Relaxed surfaces of KTbPdO3 (C2/m)

Miller indices refer to the conventional cell with roughly a = 13.0 Å, b = 3.9 Å, c = 7.5 Å, beta = 104.7°. A slab's termination, or an adsorbate's site, needn't be the most stable one. Unless it was free, the lattice is the bulk crystal's, which may come from another functional.

A (001) slab (4 K, 12 O, 4 Pd and 4 Tb atoms), relaxed in r2SCAN:
24
Lattice="3.8883 0 0 -1.9441 6.4732 0 0 0 28.8392" pbc="T T F"
K 0 3.578 7.98
O 0 5.857 9.044
Pd 1.944 1.386 9.272
O 0 1.376 9.574
O 1.944 3.382 9.879
Tb 1.944 5.607 10.32
Tb 0 2.715 11.433
O 0 4.911 11.84
O 0 0.491 12.202
Pd 1.944 0.4 12.459
O 1.944 2.408 12.763
K 1.944 4.734 13.966
K 0 1.739 14.873
O 0 4.065 16.076
Pd 0 6.073 16.38
O 1.944 5.982 16.637
O 1.944 1.562 16.999
Tb 1.944 3.758 17.406
Tb 0 0.866 18.519
O 0 3.092 18.96
O 1.944 5.097 19.265
Pd 0 5.087 19.567
O 1.944 0.616 19.795
K 1.944 2.895 20.859
